Relaxed structures: amorphous Si55P30K15 oxide

A learned potential made each cell by melting and quenching, and DFT then relaxed it at 0 K.

A cell of the glass, with its volume free (K5O68P11Si19), relaxed in r2SCAN+rVV10:
103
Lattice="11.3801 0 0 0 11.3801 0 0 0 11.3801" pbc="T T T"
Si 10.804 3.029 0.126
O 0.822 3.921 0.101
O 1.928 0.704 0.198
Si 1.476 5.384 0.197
O 8.799 0.351 0.271
Si 3.856 3.824 0.525
Si 6.218 5.56 0.631
O 6.039 10.049 0.693
O 2.974 5.18 0.754
O 5.353 4.239 0.996
O 0.655 6.484 1.071
O 3.145 2.584 1.204
Si 10.47 6.903 1.155
O 3.922 11.193 1.237
O 10.696 1.695 1.263
O 10.204 8.512 1.255
O 6.013 1.168 1.429
O 10.129 3.989 1.401
P 9.45 0.825 1.498
P 5.496 11.172 1.517
Si 2.843 1.005 1.597
O 6.428 6.508 1.891
O 8.502 1.676 2.392
O 9.931 10.997 2.39
O 9.824 6.24 2.489
Si 10.416 9.468 2.545
O 1.584 0.308 2.582
Si 10.011 4.659 2.816
O 0.642 9.429 2.801
O 5.517 10.757 3.059
O 3.651 1.402 3.151
O 5.331 8.056 3.481
P 1.636 10.436 3.469
Si 6.252 6.706 3.625
O 8.894 3.93 3.727
O 0.033 4.585 3.694
O 5.859 5.035 3.678
O 2.423 5.427 3.83
O 9.693 8.827 3.832
O 2.929 9.857 3.812
Si 8.313 2.376 3.876
O 7.858 7.152 3.909
Si 5.725 9.511 4.02
O 6.661 2.704 4.062
O 7.38 9.55 4.241
P 3.554 1.897 4.55
P 1.126 5.371 4.469
O 4.308 3.329 4.57
P 5.769 3.817 4.574
P 8.399 8.43 4.622
O 0.812 10.797 4.809
O 8.877 1.506 5.018
O 0.505 6.778 5.025
O 2.241 2.017 5.195
O 4.562 1.039 5.383
O 5.97 6.713 5.45
O 5.152 9.836 5.506
K 11.093 2.473 5.757
O 6.108 4.189 6.036
O 1.001 4.74 5.951
O 8.68 8.383 6.055
Si 4.407 11.041 6.23
Si 1.295 10.753 6.345
Si 6.485 5.731 6.571
Si 0.49 6.199 6.59
O 2.86 10.755 6.59
O 8.11 5.699 6.675
K 8.082 11.172 6.721
O 0.351 0.459 7.207
O 10.431 6.24 7.321
O 9.683 3.844 7.422
O 0.662 9.583 7.387
P 9.25 5.221 7.606
O 1.636 6.706 7.581
O 5.173 11.307 7.625
O 4.483 2.364 7.968
O 5.896 5.844 8.112
O 2.79 4.405 8.247
O 6.882 1.621 8.283
P 11.342 10.709 8.295
P 5.478 1.223 8.531
O 9.933 10.504 8.609
Si 2.464 5.913 8.733
Si 3.351 3.029 8.947
O 8.709 5.623 9.01
O 3.813 6.82 8.976
O 5.912 8.197 9.107
O 2.215 1.918 9.178
P 5.358 6.843 9.213
O 0.909 11.007 9.487
O 5.038 0.87 9.906
O 1.575 5.99 10.063
Si 1.244 1.123 10.216
O 11.256 1.92 10.311
O 4.02 3.573 10.306
K 3.996 9.896 10.293
K 7.985 9.594 10.424
O 9.666 3.709 10.472
Si 8.983 5.148 10.567
O 5.529 6.233 10.629
K 7.158 2.273 10.906
O 9.781 6.427 11.153
O 7.603 5.011 11.375

A cell of the glass, with its volume free (K6O66P10Si19), relaxed in r2SCAN+rVV10:
101
Lattice="11.4366 0 0 0 11.4366 0 0 0 11.4366" pbc="T T T"
O 0.708 3.351 0.095
Si 5.35 9.908 0.073
O 5.907 3.126 0.225
Si 9.63 7.203 0.302
Si 0.273 1.784 0.36
O 3.318 3.638 0.623
P 8.827 1.665 0.77
O 8.904 3.175 0.803
O 9.76 5.657 0.788
O 3.902 10.096 0.838
Si 4.527 2.531 0.935
O 10.229 1.13 1.037
O 7.157 5.107 0.975
O 6.477 10.357 1.111
Si 8.625 4.693 1.419
O 9.1 8.174 1.447
O 7.803 1.141 1.768
O 0.923 1.77 1.933
P 3.422 9.508 2.194
O 1.913 9.947 2.151
O 3.625 8.06 2.333
Si 7.294 11.08 2.282
O 4.692 2.111 2.412
K 5.984 6.836 2.602
O 11.138 9.064 2.577
O 8.62 10.276 2.551
K 1.897 6.002 2.946
Si 9.49 8.942 2.908
O 8.826 4.61 2.996
P 0.841 9.783 3.337
O 4.046 10.405 3.313
Si 0.441 1.405 3.393
O 0.384 11.226 3.587
O 6.385 11.3 3.602
O 10.351 1.971 3.71
O 9 7.571 3.787
O 11.223 6.429 4.261
O 5.873 8.927 4.27
P 5.349 10.315 4.327
Si 8.105 4.608 4.463
O 6.609 5.018 4.497
O 1.437 9.144 4.511
O 9.798 9.752 4.522
O 1.37 1.916 4.62
K 4.709 3.192 4.703
P 9.932 6.809 4.812
O 2.2 4.432 4.914
O 8.573 3.123 5.054
P 9.966 2.443 5.185
O 9.024 5.69 5.351
Si 1.236 3.356 5.468
O 11.003 3.578 5.457
O 4.919 10.967 5.584
O 10.04 7.819 6.045
P 9.557 9.346 5.96
O 9.948 1.314 6.12
K 2.285 11.205 6.231
K 6.713 7.212 6.301
O 8.21 9.526 6.529
K 7.39 0.714 6.779
O 10.641 10.119 6.788
O 1.494 2.957 7.052
O 6.403 3.093 7.187
O 3.992 3.243 7.505
Si 2.518 3.683 8.052
O 2.423 5.302 8.092
O 8.596 6.389 8.123
P 5.382 3.054 8.235
Si 10.664 10.546 8.355
O 8.738 2.495 8.635
O 0.656 11.263 8.599
O 5.251 1.567 8.822
O 9.471 0.097 8.855
O 1.159 7.384 9.084
O 6.418 7.031 9.172
O 10.602 9.182 9.21
O 3.07 0.044 9.3
Si 2.358 6.338 9.331
O 5.393 4.03 9.398
P 7.868 6.376 9.38
O 3.749 7.197 9.444
P 9.405 1.548 9.503
O 2.395 3.13 9.568
Si 4.456 0.654 9.911
Si 1.617 11.125 9.926
O 7.577 4.987 10.008
Si 0.364 8.436 10.013
O 10.716 1.872 10.185
Si 5.152 7.091 10.231
O 5.401 10.782 10.167
O 1.445 9.583 10.441
O 8.517 7.251 10.52
O 2.073 5.495 10.695
O 8.39 1.198 10.792
Si 2.138 3.887 11.001
Si 6.263 4.553 10.998
O 1.22 0.631 11.149
O 5.178 5.785 11.153
O 11.102 7.662 11.238
O 5.47 8.35 11.185
O 4.144 1.323 11.308

A cell of the glass, with its volume free (K4O65P10Si19), relaxed in r2SCAN+rVV10:
98
Lattice="11.7916 0 0 0 11.7916 0 0 0 11.7916" pbc="T T T"
P 1.02 6.161 0.032
O 3.73 8.56 0.145
O 9.713 3.481 0.225
O 9.391 6.177 0.24
O 11.762 5.019 0.564
P 3.237 9.999 0.626
Si 10.194 4.937 0.844
O 0.888 7.342 0.924
O 4.638 10.765 0.852
K 8.682 0.952 1.057
K 2.662 2.961 1.134
O 7.317 7.336 1.214
K 11.761 9.607 1.677
O 6.657 11.677 2.036
O 2.735 9.809 2.081
P 5.539 10.762 2.181
O 4.943 6.878 2.33
O 9.816 4.782 2.43
Si 6.348 7.705 2.409
O 5.95 9.276 2.371
O 4.458 4.376 2.494
O 2.366 0.703 2.587
O 10.163 11.24 2.935
P 4.183 5.701 3.032
O 2.662 6.083 2.962
Si 2.886 11.169 3.159
O 0.031 5.794 3.293
O 4.567 11.075 3.345
O 9.284 1.755 3.586
P 10.375 5.412 3.746
O 7.105 7.408 3.803
Si 1.37 6.487 3.876
O 9.656 6.813 3.856
P 9.664 0.379 3.984
O 1.156 8.093 3.976
O 4.598 5.849 4.53
O 2.256 10.482 4.5
Si 8.434 7.488 4.715
O 8.341 11.542 4.688
O 10.238 4.591 4.935
O 3.575 8.178 4.867
Si 2.156 8.949 4.962
O 8.879 8.993 5.046
K 7.23 2.565 5.121
O 10.69 0.393 5.228
O 1.571 5.881 5.353
Si 4.408 7.026 5.654
Si 8.327 10.338 5.779
O 8.245 6.758 6.147
O 6.512 4.892 6.157
O 5.733 7.737 6.186
O 6.851 10.092 6.329
O 1.622 8.796 6.467
O 3.305 1.468 6.839
Si 2.178 5.632 6.829
Si 10.647 11.694 6.781
P 7.5 5.621 6.948
O 3.613 6.376 6.893
O 2.377 4.032 6.971
O 9.298 10.82 6.983
Si 5.947 9.035 7.146
O 5.893 1.576 7.224
O 0.093 10.767 7.151
O 8.705 4.692 7.324
O 4.49 9.755 7.303
Si 1.038 9.613 7.733
O 10.695 1.191 7.758
P 4.581 1.438 7.829
Si 2.601 2.68 7.755
O 11.114 3.802 7.862
O 1.232 6.146 7.988
Si 9.986 4.877 8.287
O 7.019 6.214 8.264
O 10.518 6.382 8.398
O 1.278 2.171 8.511
Si 11.468 2.367 8.516
O 6.573 8.589 8.531
O 2.226 10.424 8.473
O 0.222 8.556 8.646
Si 3.816 10.459 8.586
O 4.392 0.185 8.734
O 3.976 2.637 8.709
Si 0.195 6.956 8.908
Si 6.758 7.258 9.58
O 2.743 7.804 9.673
O 9.451 4.377 9.764
O 4.388 9.718 9.912
O 10.957 2.443 10.088
O 5.182 7.397 10.258
O 8.467 2.056 10.384
O 0.285 6.511 10.443
P 3.942 8.268 10.357
P 9.544 3.024 10.526
O 7.98 8.017 10.499
O 7.013 5.886 10.697
O 2.314 10.676 11.52
O 2.285 5.427 11.636
Si 7.958 6.808 11.607

A cell of the glass, with its volume free (K6O66P10Si19), relaxed in r2SCAN+rVV10:
101
Lattice="11.5659 0 0 0 11.5659 0 0 0 11.5659" pbc="T T T"
O 8.089 1.202 0.037
O 9.892 10.771 0.142
Si 1.696 5.008 0.158
K 1.066 9.494 0.169
O 5.661 7.414 0.364
O 1.423 0.899 0.547
O 4.751 2.934 0.51
O 9.471 8.204 0.493
O 7.489 10.009 0.642
O 2.423 3.67 0.714
O 3.143 8.026 0.695
O 10.592 1.547 1.037
Si 9.043 9.68 0.992
P 4.542 8.122 1.114
O 4.901 9.682 1.164
O 1.305 5.971 1.403
P 0.396 0.913 1.626
P 3.773 3.578 1.603
Si 6.271 10.395 1.635
O 5.994 0.403 1.949
O 4.196 4.965 1.937
K 7.025 5.219 2.201
O 0.194 11.213 2.352
O 7.092 2.61 2.53
O 4.759 7.748 2.641
O 9.281 9.804 2.577
O 0.791 2.059 2.712
O 3.601 2.599 2.694
K 3.335 0.141 2.792
Si 1.401 5.887 3.001
P 6.673 1.308 3.093
O 6.739 9.824 3.106
O 8.061 0.478 3.405
O 1.356 4.316 3.464
O 10.482 3.572 3.563
O 0.119 6.649 3.61
Si 8.178 10.427 3.602
P 0.317 3.178 3.669
O 2.672 6.54 3.735
Si 3.882 7.552 3.997
O 5.846 1.262 4.324
O 3.213 8.994 4.473
O 6.582 5.105 4.624
O 0.733 8.969 4.708
K 8.26 3.13 4.884
Si 0.027 7.497 4.98
O 2.029 11.146 4.965
O 0.722 2.62 5.11
K 4.474 3.43 5.109
O 7.412 7.646 5.072
O 8.593 9.969 5.077
O 4.847 7.082 5.172
O 10.03 7.704 5.205
P 2.009 9.711 5.188
Si 6.347 6.443 5.38
Si 8.669 8.442 5.636
O 0.839 6.833 6.19
O 1.475 4.53 6.527
P 0.614 3.28 6.569
O 10.679 3.79 6.612
O 2.159 9.337 6.727
O 6.518 6.26 7.017
O 8.749 8.585 7.245
O 8.375 4.594 7.28
O 6.008 3.787 7.377
Si 1.425 6.057 7.531
O 11.345 9.165 7.487
O 0.897 2.278 7.604
O 9.126 2.024 7.652
P 6.864 4.926 7.74
Si 9.544 3.586 7.775
O 2.969 5.706 8.017
P 1.264 9.087 8.03
O 9.573 10.975 8.017
Si 9.838 9.389 8.111
O 1.539 7.649 8.417
O 0.246 5.544 8.538
Si 9.148 0.792 8.689
O 1.517 10.093 9.075
O 7.617 0.626 9.247
O 6.999 5.33 9.196
O 9.993 3.909 9.278
Si 3.678 5.606 9.461
K 2.269 1.187 9.639
O 4.877 6.686 9.623
O 9.75 8.785 9.594
O 4.333 4.112 9.739
Si 10.965 5.095 9.818
O 10.108 1.114 9.961
O 6.552 2.615 10.258
O 10.041 6.287 10.384
O 7.593 7.377 10.408
P 6.9 1.12 10.55
Si 6.257 6.43 10.479
O 2.552 5.792 10.615
Si 9.168 7.615 10.565
Si 5.461 3.7 10.839
O 5.761 0.28 10.894
O 0.317 4.523 11.009
O 6.19 5.04 11.389
Si 9.683 0.799 11.495

A cell of the glass, with its volume free (K5O68P11Si19), relaxed in r2SCAN+rVV10:
103
Lattice="11.8183 0 0 0 11.8183 0 0 0 11.8183" pbc="T T T"
Si 10.252 5.237 0.069
P 7.103 1.511 0.156
O 10.808 3.765 0.212
O 5.727 2.324 0.433
P 7.344 5.908 0.41
O 0.43 1.588 0.625
O 3.985 4.287 0.694
O 6.62 4.715 1.105
Si 5.365 3.676 1.219
O 10.411 6.102 1.443
O 7.738 1.605 1.637
O 7.882 6.739 1.624
K 1.551 11.568 1.806
O 9.645 8.606 2.03
O 10.747 10.855 2.137
Si 9.367 7.035 2.255
O 5.128 3.39 2.811
P 10.669 9.552 2.841
Si 8.324 1.364 3.073
O 9.921 1.672 3.145
O 0.087 8.781 3.124
K 2.209 7.281 3.48
O 4.356 5.672 3.663
O 8.051 11.689 3.655
O 9.327 6.659 3.816
P 4.782 4.326 4.039
O 7.606 2.453 4.071
O 9.818 9.724 4.213
O 0.426 1.25 4.643
Si 10.657 1.544 4.583
O 3.477 9.3 4.577
O 6.196 4.341 4.825
Si 8.989 10.993 4.793
O 3.831 3.532 4.93
O 10.376 2.931 5.325
P 6.868 2.97 5.324
O 9.958 0.32 5.388
Si 9.577 6.705 5.392
O 5.654 2.024 5.512
O 2.711 1.521 5.754
O 11.066 7.245 5.772
O 5.63 9.77 5.811
P 4.129 9.405 5.878
O 8.067 10.524 6.017
Si 1.218 1.032 6.054
O 9.402 5.242 6.063
O 8.428 7.623 6.113
Si 4.093 2.295 6.169
O 0.125 4.85 6.186
Si 10.497 4.097 6.38
O 1.833 6.75 6.418
O 7.709 3.158 6.499
O 1.154 11.272 6.46
Si 0.275 6.377 6.687
O 4.068 8.065 6.736
Si 6.802 10.157 6.881
O 3.551 10.446 6.87
O 4.481 0.959 7.253
O 0.509 1.778 7.31
O 3.891 3.367 7.412
Si 2.666 7.645 7.466
Si 2.036 10.517 7.555
P 8.372 7.915 7.661
O 7.086 8.819 7.781
O 1.744 8.945 7.78
O 9.584 8.899 7.814
O 10.59 3.598 7.932
O 6.372 11.303 7.92
O 11.766 6.638 8.253
P 5.481 0.7 8.367
Si 0.158 2.877 8.46
O 1.498 3.829 8.49
O 8.357 6.748 8.533
Si 3.017 3.31 8.75
O 6.217 1.835 8.894
O 2.963 6.865 8.864
O 11.231 10.502 8.855
O 2.206 11.309 8.948
K 7.827 3.92 9.042
P 10.075 9.658 9.199
O 2.887 1.79 9.384
O 4.591 11.775 9.484
Si 11.556 7.143 9.774
P 3.102 0.339 9.901
O 3.696 4.201 9.905
O 8.871 10.186 9.88
O 11.729 2.408 9.97
O 10.533 8.354 10.004
P 2.7 7.441 10.331
O 1.165 7.702 10.361
O 3.525 8.601 10.641
O 11.042 5.917 10.659
K 6.335 9.507 10.816
O 8.016 2.299 11.119
O 2.867 0.109 11.311
Si 2.981 4.595 11.303
O 2.87 6.235 11.289
O 6.511 6.673 11.308
K 10.062 0.244 11.522
Si 0.275 2.835 11.55
O 1.55 3.915 11.479
O 8.625 5.275 11.57
O 6.781 0.1 11.7

A cell of the glass, with its volume free (K5O68P11Si19), relaxed in r2SCAN+rVV10:
103
Lattice="11.5504 0 0 0 11.5504 0 0 0 11.5504" pbc="T T T"
O 0.065 9.999 0.04
O 2.499 10.912 0.309
P 6.497 0.629 0.597
O 1.42 5.834 0.746
O 0.41 0.972 0.843
O 2.476 2.56 0.81
O 8.542 6.588 0.816
Si 11.505 5.129 0.937
Si 0.98 11.005 0.884
Si 2.981 5.606 1.044
O 3.936 6.897 1.033
O 0.071 3.562 1.321
O 5.187 0.271 1.391
O 7.631 1.116 1.375
O 8.124 9.152 1.372
Si 1.025 2.293 1.54
O 4.907 9.358 1.703
Si 8.111 7.624 1.96
Si 3.936 8.122 2.115
O 2.394 8.52 2.224
O 10.904 5.848 2.261
O 3.013 4.87 2.538
O 0.845 10.59 2.451
O 6.718 7.144 2.579
P 5.046 10.698 2.597
O 1.315 2.036 3.096
O 9.147 7.577 3.204
Si 1.318 9.226 3.175
O 5.357 5.035 3.272
Si 10.636 6.982 3.348
O 0.066 8.225 3.25
O 6.339 10.672 3.324
O 3.774 10.952 3.293
K 8.909 11.188 3.27
O 4.219 2.779 3.447
P 4.057 4.224 3.516
O 4.399 7.499 3.544
Si 5.718 6.588 3.697
O 8.796 1.962 4.472
Si 1.199 1.784 4.671
O 1.779 9.459 4.683
K 6.184 1.415 4.823
O 10.812 6.346 4.848
O 3.553 4.736 4.942
O 10.289 3.962 4.996
O 11.185 1.648 5.065
O 1.985 0.512 5.229
O 6.263 6.5 5.185
P 9.829 2.423 5.417
O 1.793 3.076 5.464
O 8.612 5.606 5.738
P 10.135 5.301 5.797
Si 2.116 10.568 5.788
O 8.056 8.178 6.032
P 2.874 3.948 6.164
Si 7.452 6.626 6.249
O 3.716 7.817 6.249
O 5.854 9.276 6.289
O 3.666 10.366 6.347
O 7.944 10.666 6.538
O 6.407 3.309 6.61
O 3.925 2.942 6.713
P 4.362 9.024 6.739
P 7.374 9.346 6.82
O 9.626 2.425 6.877
O 1.086 10.267 6.984
O 2.266 4.867 7.111
O 10.725 5.375 7.131
K 1.209 7.194 7.4
P 5.342 3.287 7.626
O 6.986 6.55 7.751
K 0.163 3.213 8.317
O 7.373 8.935 8.308
O 4.477 9.082 8.303
O 5.423 1.834 8.401
Si 0.701 10.739 8.515
K 8.988 0.604 8.55
O 5.034 4.333 8.597
O 0.139 0.625 8.705
O 11.168 9.562 9.004
Si 7.129 7.426 9.209
O 2.956 7.201 9.292
O 2.073 10.335 9.328
P 4.166 7.99 9.474
O 5.474 7.217 9.587
O 8.39 6.418 9.723
Si 4.853 1.48 9.872
O 4.304 11.538 9.963
O 3.618 2.468 10.182
O 1.472 3.751 10.373
Si 10.594 9.406 10.501
Si 3.187 10.481 10.453
O 7.265 8.375 10.624
O 4.003 9.051 10.634
O 9.187 10.222 10.688
O 10.319 7.863 10.853
O 6.003 1.631 11.04
P 2.716 3.359 11.028
Si 9.394 6.532 10.985
O 10.492 5.34 11.231
O 6.791 10.879 11.325
Si 7.833 9.628 11.378
O 3.608 4.554 11.509
